Relaxed point defects in WAl3Sc2 (P4/mmm)

Each is one defect in a periodic cell, named by the atoms that it adds and removes. Nearby atoms may have rearranged, and its site needn't be the most stable one. Unless it was free, the lattice is the bulk crystal's, which may come from another functional.

One Sc vacancy (Al24Sc15W8), relaxed in r2SCAN:
47
Lattice="-6.79 -6.79 0 0 6.79 9.1937 -13.5801 13.5801 18.3873" pbc="T T T"
Sc -6.79 -3.366 2.97
Sc -3.424 0 2.97
Al -8.499 -1.709 4.605
Al -5.081 1.709 4.605
Sc -6.79 0 6.207
Sc -3.395 3.395 6.203
Al -8.508 1.718 7.925
Al -5.072 1.718 7.925
Al -5.082 5.082 7.936
Al -1.718 5.072 7.925
W -6.79 0 8.935
W -3.395 3.395 9.168
W -6.79 3.376 9.294
W -3.376 6.79 9.294
Al -8.367 1.577 10.546
Al -11.888 1.692 10.484
Al -8.482 5.098 10.484
Al -5.098 5.098 10.484
Sc -10.185 3.395 12.111
Sc -6.79 6.79 12.137
Sc -13.58 3.366 12.163
Sc -10.156 6.79 12.163
Al -11.986 5.196 13.68
Al -8.499 8.499 13.799
Sc -10.212 6.79 15.433
Sc -10.185 10.185 15.397
Sc -6.79 10.212 15.433
Sc -13.58 6.79 15.469
Al -15.288 8.498 17.13
Al -11.872 8.498 17.13
Al -11.862 11.862 17.119
Al -8.498 11.872 17.13
W -13.58 6.79 18.345
W -10.185 10.185 18.361
W -13.58 10.204 18.488
W -10.204 13.58 18.488
Al -18.793 8.367 19.74
Al -15.272 8.482 19.678
Al -15.157 12.003 19.74
Al -12.003 12.003 19.74
Sc -16.975 10.185 21.304
Al -15.174 11.986 22.874
Al -15.174 15.174 22.874
Al -11.986 15.174 22.874
Al -18.661 11.871 22.992
Sc -16.948 13.58 24.627
Sc -13.58 16.948 24.627

One W vacancy (Al24Sc16W7), relaxed in r2SCAN:
47
Lattice="-6.79 -6.79 0 0 6.79 9.1937 -13.5801 13.5801 18.3873" pbc="T T T"
W -3.395 -3.395 0
Sc -6.79 -3.441 2.933
Sc -3.349 0 2.933
Al -5.108 -1.682 4.567
Sc -6.79 0 6.239
Sc -3.395 3.395 6.229
Al -8.488 1.698 7.927
Al -5.092 1.698 7.927
Al -5.078 5.078 7.904
Al -1.698 5.092 7.927
W -10.185 3.395 9.194
W -6.79 3.406 9.194
W -6.79 6.79 9.194
W -3.406 6.79 9.194
Al -11.868 1.712 10.484
Al -8.488 1.698 10.461
Al -8.502 5.078 10.484
Al -5.078 5.078 10.484
Sc -13.58 3.441 12.126
Sc -10.231 6.79 12.126
Sc -6.79 6.79 12.104
Sc -10.185 3.395 12.159
Al -15.263 5.108 13.82
Al -11.898 5.108 13.82
Al -8.472 5.108 13.761
Al -11.898 8.472 13.82
Al -8.472 8.472 13.761
Al -5.108 8.472 13.761
Sc -10.185 10.185 15.422
Sc -13.58 6.79 15.477
Sc -10.139 6.79 15.455
Sc -6.79 10.139 15.455
Al -15.292 8.502 17.097
Al -11.868 8.502 17.097
Al -11.882 11.882 17.12
Al -8.502 11.868 17.097
W -13.58 10.175 18.387
W -10.175 13.58 18.387
Al -18.672 8.488 19.654
Al -15.292 8.502 19.677
Al -15.278 11.882 19.654
Al -11.882 11.882 19.654
Sc -13.58 13.58 21.342
Sc -16.975 10.185 21.352
Al -15.263 15.263 23.014
Sc -17.021 13.58 24.648
Sc -13.58 17.021 24.648

One Al vacancy (Al23Sc16W8, net moment 1.4 μB), relaxed in r2SCAN:
47
Lattice="-6.79 -6.79 0 0 6.79 9.1937 -13.5801 13.5801 18.3873" pbc="T T T"
W -3.389 -3.389 0
W -0.006 -0.006 0
Sc -3.39 -0.005 2.933
Sc -6.728 -3.457 3.012
Al -8.488 -1.698 4.597
Al -5.093 -1.698 4.597
Al -5.093 1.698 4.597
Al -1.697 1.698 4.597
Sc -6.795 -0.005 6.261
Sc -3.39 3.4 6.261
Al -8.494 1.698 7.908
Al -5.093 1.698 7.93
Al -5.093 5.099 7.908
Al -1.698 5.093 7.895
W -10.179 3.401 9.194
W -6.796 3.401 9.194
W -6.796 6.784 9.194
W -3.389 6.784 9.194
Al -11.883 1.698 10.457
Al -8.481 1.698 10.48
Al -8.488 5.093 10.492
Al -5.093 5.086 10.48
Sc -13.585 3.4 12.127
Sc -10.18 3.4 12.127
Sc -6.795 6.785 12.127
Sc -10.248 6.852 12.206
Al -15.278 5.093 13.79
Al -11.883 5.093 13.79
Al -8.488 8.488 13.79
Sc -13.518 6.852 15.375
Sc -10.248 6.852 15.375
Sc -10.248 10.123 15.375
Sc -6.795 10.19 15.454
Al -15.271 8.488 17.101
Al -11.883 8.488 17.103
Al -11.883 11.876 17.101
Al -8.488 11.883 17.089
W -13.586 10.191 18.387
W -10.179 13.574 18.387
Al -18.673 8.488 19.672
Al -15.284 8.488 19.673
Al -15.278 11.883 19.686
Al -11.883 11.889 19.673
Sc -17.038 10.123 21.4
Sc -13.518 13.643 21.4
Sc -16.97 13.575 24.648
Sc -13.518 16.913 24.569
